Relaxed crystal structures

Mo2ReAl (Fm-3m), relaxed in r2SCAN:
{"group": "Fm-3m", "cell": {"a": 6.219}, "sites": [["Mo", "8c", 0.25, 0.25, 0.25], ["Re", "4b", 0.5, 0.5, 0.5], ["Al", "4a", 0, 0, 0]]}

WMo2Al (Fm-3m), relaxed in r2SCAN:
{"group": "Fm-3m", "cell": {"a": 6.269}, "sites": [["Mo", "8c", 0.25, 0.25, 0.25], ["W", "4b", 0.5, 0.5, 0.5], ["Al", "4a", 0, 0, 0]]}

Mo5Ga (P-3m1), relaxed in r2SCAN:
{"group": "P-3m1", "cell": {"a": 4.453, "c": 5.382}, "sites": [["Ga", "1a", 0, 0, 0], ["Mo", "1b", 0, 0, 0.5], ["Mo", "2d", "1/3", "2/3", 0.1801], ["Mo", "2d", "1/3", "2/3", 0.6755]]}

Mo4Zn3Al8Si (P4/mmm), relaxed in r2SCAN:
{"group": "P4/mmm", "cell": {"a": 5.32, "c": 8.246}, "sites": [["Si", "1a", 0, 0, 0], ["Zn", "1c", 0.5, 0.5, 0], ["Mo", "2f", 0, 0.5, 0], ["Mo", "1b", 0, 0, 0.5], ["Mo", "1d", 0.5, 0.5, 0.5], ["Zn", "2e", 0, 0.5, 0.5], ["Al", "8r", 0.2506, 0.2506, 0.2503]]}

MgMo5Zn4Al10 (I4/m), relaxed in r2SCAN:
{"group": "I4/m", "cell": {"a": 8.461, "c": 8.281}, "sites": [["Mg", "2a", 0, 0, 0], ["Mo", "2b", 0, 0, 0.5], ["Mo", "8h", 0.3041, 0.1018, 0], ["Zn", "8h", 0.1999, 0.3988, 0], ["Al", "4d", 0, 0.5, 0.25], ["Al", "16i", 0.1001, 0.2014, 0.2514]]}

MgMo5Zn4Ga10 (I4/m), relaxed in r2SCAN:
{"group": "I4/m", "cell": {"a": 8.414, "c": 8.334}, "sites": [["Mg", "2a", 0, 0, 0], ["Mo", "2b", 0, 0, 0.5], ["Mo", "8h", 0.3058, 0.1024, 0], ["Zn", "8h", 0.2005, 0.3983, 0], ["Ga", "4d", 0, 0.5, 0.25], ["Ga", "16i", 0.0999, 0.201, 0.2502]]}

Mo6Cu3Zn2Al13 (Pmmm), relaxed in r2SCAN:
{"group": "Pmmm", "cell": {"a": 11.258, "b": 3.751, "c": 8.196}, "sites": [["Al", "1a", 0, 0, 0], ["Cu", "2i", 0.3334, 0, 0], ["Mo", "2k", 0.1617, 0.5, 0], ["Mo", "1f", 0.5, 0.5, 0], ["Cu", "1h", 0.5, 0.5, 0.5], ["Zn", "2l", 0.1682, 0.5, 0.5], ["Mo", "1c", 0, 0, 0.5], ["Mo", "2j", 0.3321, 0, 0.5], ["Al", "4w", 0.1706, 0, 0.2486], ["Al", "2s", 0.5, 0, 0.2493], ["Al", "2r", 0, 0.5, 0.2541], ["Al", "4x", 0.3363, 0.5, 0.2468]]}

Mo5CuZn3Al11 (C2), relaxed in r2SCAN:
{"group": "I2", "cell": {"a": 8.351, "b": 8.355, "c": 8.332, "beta": 89.8}, "sites": [["Zn", "2a", 0, 0, 0], ["Mo", "2a", 0, 0.5004, 0], ["Mo", "4c", 0.1062, 0.0055, 0.2951], ["Mo", "4c", 0.2981, -0.0056, 0.898], ["Al", "4c", 0.4035, 0.0077, 0.1958], ["Zn", "4c", 0.1931, -0.0066, 0.5978], ["Cu", "2b", 0.5, 0.2486, 0], ["Al", "2b", 0.5, 0.746, 0], ["Al", "4c", 0.2111, 0.2526, 0.0971], ["Al", "4c", 0.1982, 0.7509, 0.0952], ["Al", "4c", 0.0955, 0.2479, 0.8018], ["Al", "4c", 0.0995, 0.7515, 0.7886]]}

Mo9Zn7Al20 (Fmmm), relaxed in OFR2:
{"group": "Fmmm", "cell": {"a": 5.312, "b": 15.929, "c": 24.734}, "sites": [["Zn", "4a", 0, 0, 0], ["Zn", "8h", 0, 0.3329, 0], ["Zn", "16m", 0, 0.332, 0.3338], ["Al", "8i", 0, 0, 0.334], ["Mo", "4b", 0, 0, 0.5], ["Mo", "8h", 0, 0.1665, 0], ["Mo", "8i", 0, 0, 0.1666], ["Mo", "16m", 0, 0.3353, 0.1668], ["Al", "8f", 0.25, 0.25, 0.25], ["Al", "16j", 0.25, 0.25, 0.0832], ["Al", "16k", 0.25, 0.0841, 0.25], ["Al", "32p", 0.2493, 0.0837, 0.0824]]}

Mo9Zn7Al20 (C2/m), relaxed in OFR2:
{"group": "C2/m", "cell": {"a": 15.931, "b": 5.313, "c": 14.712, "beta": 122.79}, "sites": [["Zn", "2a", 0, 0, 0], ["Al", "4i", -0.0002, 0, 0.3324], ["Zn", "4i", 0.3333, 0, -0.0004], ["Zn", "4i", 0.3315, 0, 0.3319], ["Zn", "4i", 0.3329, 0, 0.6677], ["Mo", "2b", 0, 0.5, 0], ["Mo", "4i", 0.5001, 0, 0.3336], ["Mo", "4i", 0.8331, 0, -0.0003], ["Mo", "4i", 0.8353, 0, 0.3333], ["Mo", "4i", 0.8351, 0, 0.6665], ["Al", "4h", 0, 0.2515, 0.5], ["Al", "8j", -0.0005, 0.2507, 0.1648], ["Al", "8j", 0.3321, 0.2493, 0.1648], ["Al", "8j", 0.3322, 0.2493, 0.4984], ["Al", "8j", 0.3335, 0.25, 0.8336]]}

Mo9Zn7Al20 (C2/m), relaxed in OFR2:
{"group": "C2/m", "cell": {"a": 40.323, "b": 5.313, "c": 4.904, "beta": 95.04}, "sites": [["Zn", "2a", 0, 0, 0], ["Mo", "2b", 0, 0.5, 0], ["Al", "4h", 0, 0.2499, 0.5], ["Zn", "4i", 0.5553, 0, 0.3372], ["Mo", "4i", 0.0557, 0, 0.3343], ["Al", "8j", 0.0553, 0.25, 0.835], ["Zn", "4i", 0.1105, 0, 0.6712], ["Mo", "4i", 0.6117, 0, 0.6715], ["Al", "8j", 0.1104, 0.2494, 0.171], ["Al", "4i", 0.6664, 0, 0.0017], ["Mo", "4i", 0.1668, 0, 0.0011], ["Al", "8j", 0.1665, 0.2484, 0.5011], ["Zn", "4i", 0.2226, 0, 0.3353], ["Mo", "4i", 0.7215, 0, 0.3288], ["Al", "8j", 0.2225, 0.2493, 0.8311]]}

MgMo9Zn7Al18Ge (P1), relaxed in r2SCAN:
{"group": "P1", "cell": {"a": 20.99, "b": 5.531, "c": 4.739, "alpha": 89.98, "beta": 82.34, "gamma": 89.9}, "sites": [["Mg", "1a", 0.0016, 0.0012, 0.0397], ["Mo", "1a", 0.0007, 0.5011, 0.0374], ["Al", "1a", 0.0029, 0.2574, 0.5379], ["Al", "1a", 0.0007, 0.7428, 0.5374], ["Zn", "1a", 0.114, 0.0016, 0.3322], ["Mo", "1a", 0.1089, 0.5025, 0.3159], ["Al", "1a", 0.1145, 0.258, 0.8218], ["Al", "1a", 0.1143, 0.7459, 0.8209], ["Zn", "1a", 0.2238, 0.0012, 0.665], ["Mo", "1a", 0.2223, 0.5014, 0.6615], ["Al", "1a", 0.2234, 0.2579, 0.1631], ["Al", "1a", 0.2234, 0.7449, 0.1626], ["Zn", "1a", 0.3336, 0.0005, 0.0127], ["Mo", "1a", 0.3355, 0.5005, 0.017], ["Al", "1a", 0.3328, 0.2564, 0.5156], ["Al", "1a", 0.3328, 0.7449, 0.5156], ["Zn", "1a", 0.4423, 0, 0.3312], ["Mo", "1a", 0.4457, 0.5, 0.3372], ["Al", "1a", 0.4433, 0.2522, 0.8344], ["Al", "1a", 0.4433, 0.7477, 0.8343], ["Zn", "1a", 0.553, -0.0006, 0.6337], ["Mo", "1a", 0.5519, 0.4992, 0.6329], ["Al", "1a", 0.5539, 0.2525, 0.1363], ["Al", "1a", 0.5538, 0.7467, 0.1365], ["Al", "1a", 0.6645, -0.0014, -0.0367], ["Mo", "1a", 0.6632, 0.5001, -0.0392], ["Al", "1a", 0.6666, 0.2584, 0.4611], ["Al", "1a", 0.6656, 0.7389, 0.4612], ["Zn", "1a", 0.7728, -0.0068, 0.339], ["Mo", "1a", 0.7798, 0.4928, 0.3416], ["Al", "1a", 0.7766, 0.2541, 0.8404], ["Al", "1a", 0.7787, 0.7386, 0.8385], ["Zn", "1a", 0.8905, -0.0061, 0.7188], ["Mo", "1a", 0.8922, 0.4931, 0.7334], ["Ge", "1a", 0.8873, 0.2539, 0.2316], ["Al", "1a", 0.8859, 0.7447, 0.2327]]}

MgMo9Zn7Al18Ge (P1), relaxed in r2SCAN:
{"group": "P1", "cell": {"a": 20.424, "b": 5.347, "c": 4.92, "alpha": 89.99, "beta": 94.64, "gamma": 82.52}, "sites": [["Mg", "1a", 0.0009, 0.0025, -0.0065], ["Mo", "1a", -0.0019, 0.5039, -0.0015], ["Al", "1a", 0.0011, 0.2518, 0.4975], ["Al", "1a", 0.0014, 0.7462, 0.4982], ["Zn", "1a", 0.112, 0.4427, 0.3285], ["Mo", "1a", 0.1124, 0.9424, 0.3397], ["Al", "1a", 0.1132, 0.6918, 0.8345], ["Al", "1a", 0.1132, 0.194, 0.8329], ["Zn", "1a", 0.2235, 0.8874, 0.668], ["Mo", "1a", 0.2224, 0.388, 0.6675], ["Al", "1a", 0.2232, 0.1374, 0.1683], ["Al", "1a", 0.2232, 0.6376, 0.1685], ["Zn", "1a", 0.3333, 0.333, 0.0008], ["Mo", "1a", 0.3342, 0.8325, 0.0011], ["Al", "1a", 0.3336, 0.5826, 0.5006], ["Al", "1a", 0.3335, 0.0829, 0.5007], ["Zn", "1a", 0.4441, 0.7779, 0.3374], ["Mo", "1a", 0.4449, 0.2775, 0.3326], ["Al", "1a", 0.4439, 0.0281, 0.834], ["Al", "1a", 0.4439, 0.5282, 0.8339], ["Zn", "1a", 0.5538, 0.2239, 0.668], ["Mo", "1a", 0.5573, 0.7222, 0.669], ["Al", "1a", 0.5541, 0.4727, 0.167], ["Al", "1a", 0.5541, 0.974, 0.1673], ["Al", "1a", 0.6662, 0.6677, -0.0007], ["Mo", "1a", 0.6665, 0.1667, -0.0057], ["Al", "1a", 0.6657, 0.9196, 0.496], ["Al", "1a", 0.6654, 0.418, 0.4969], ["Zn", "1a", 0.7747, 0.1218, 0.3364], ["Mo", "1a", 0.7776, 0.6188, 0.3229], ["Al", "1a", 0.7774, 0.3627, 0.8251], ["Al", "1a", 0.7779, 0.8638, 0.8263], ["Zn", "1a", 0.889, 0.5446, 0.6586], ["Mo", "1a", 0.8864, 0.0495, 0.655], ["Ge", "1a", 0.8887, 0.8085, 0.16], ["Al", "1a", 0.8877, 0.3087, 0.161]]}

MgMo9Zn7Al18Ge (P1), relaxed in OFR2:
{"group": "P1", "cell": {"a": 20.359, "b": 5.329, "c": 4.907, "alpha": 89.99, "beta": 94.7, "gamma": 82.52}, "sites": [["Mg", "1a", 0.001, 0.0032, -0.0064], ["Mo", "1a", -0.0019, 0.5048, -0.0013], ["Al", "1a", 0.0012, 0.2521, 0.4975], ["Al", "1a", 0.0014, 0.7465, 0.4982], ["Zn", "1a", 0.112, 0.4426, 0.3285], ["Mo", "1a", 0.1126, 0.9424, 0.3405], ["Al", "1a", 0.1132, 0.6921, 0.8349], ["Al", "1a", 0.1132, 0.1944, 0.8334], ["Zn", "1a", 0.2235, 0.8875, 0.6682], ["Mo", "1a", 0.2224, 0.3881, 0.6679], ["Al", "1a", 0.2232, 0.1374, 0.1686], ["Al", "1a", 0.2232, 0.6376, 0.1688], ["Zn", "1a", 0.3332, 0.3329, 0.0016], ["Mo", "1a", 0.3342, 0.8325, 0.0013], ["Al", "1a", 0.3336, 0.5826, 0.5011], ["Al", "1a", 0.3335, 0.0829, 0.5011], ["Zn", "1a", 0.4441, 0.778, 0.3371], ["Mo", "1a", 0.4449, 0.2775, 0.3325], ["Al", "1a", 0.4439, 0.0281, 0.8339], ["Al", "1a", 0.4439, 0.5281, 0.8338], ["Zn", "1a", 0.5539, 0.2238, 0.6675], ["Mo", "1a", 0.5571, 0.7223, 0.6683], ["Al", "1a", 0.554, 0.4727, 0.1667], ["Al", "1a", 0.554, 0.974, 0.1669], ["Al", "1a", 0.6663, 0.6677, -0.0011], ["Mo", "1a", 0.6665, 0.1665, -0.0063], ["Al", "1a", 0.6657, 0.92, 0.4956], ["Al", "1a", 0.6654, 0.4182, 0.4964], ["Zn", "1a", 0.7746, 0.1227, 0.3358], ["Mo", "1a", 0.778, 0.6198, 0.3231], ["Al", "1a", 0.7776, 0.3629, 0.8249], ["Al", "1a", 0.778, 0.8641, 0.8261], ["Zn", "1a", 0.8891, 0.5435, 0.659], ["Mo", "1a", 0.8863, 0.0484, 0.6544], ["Ge", "1a", 0.8888, 0.8086, 0.1599], ["Al", "1a", 0.8878, 0.3088, 0.1613]]}
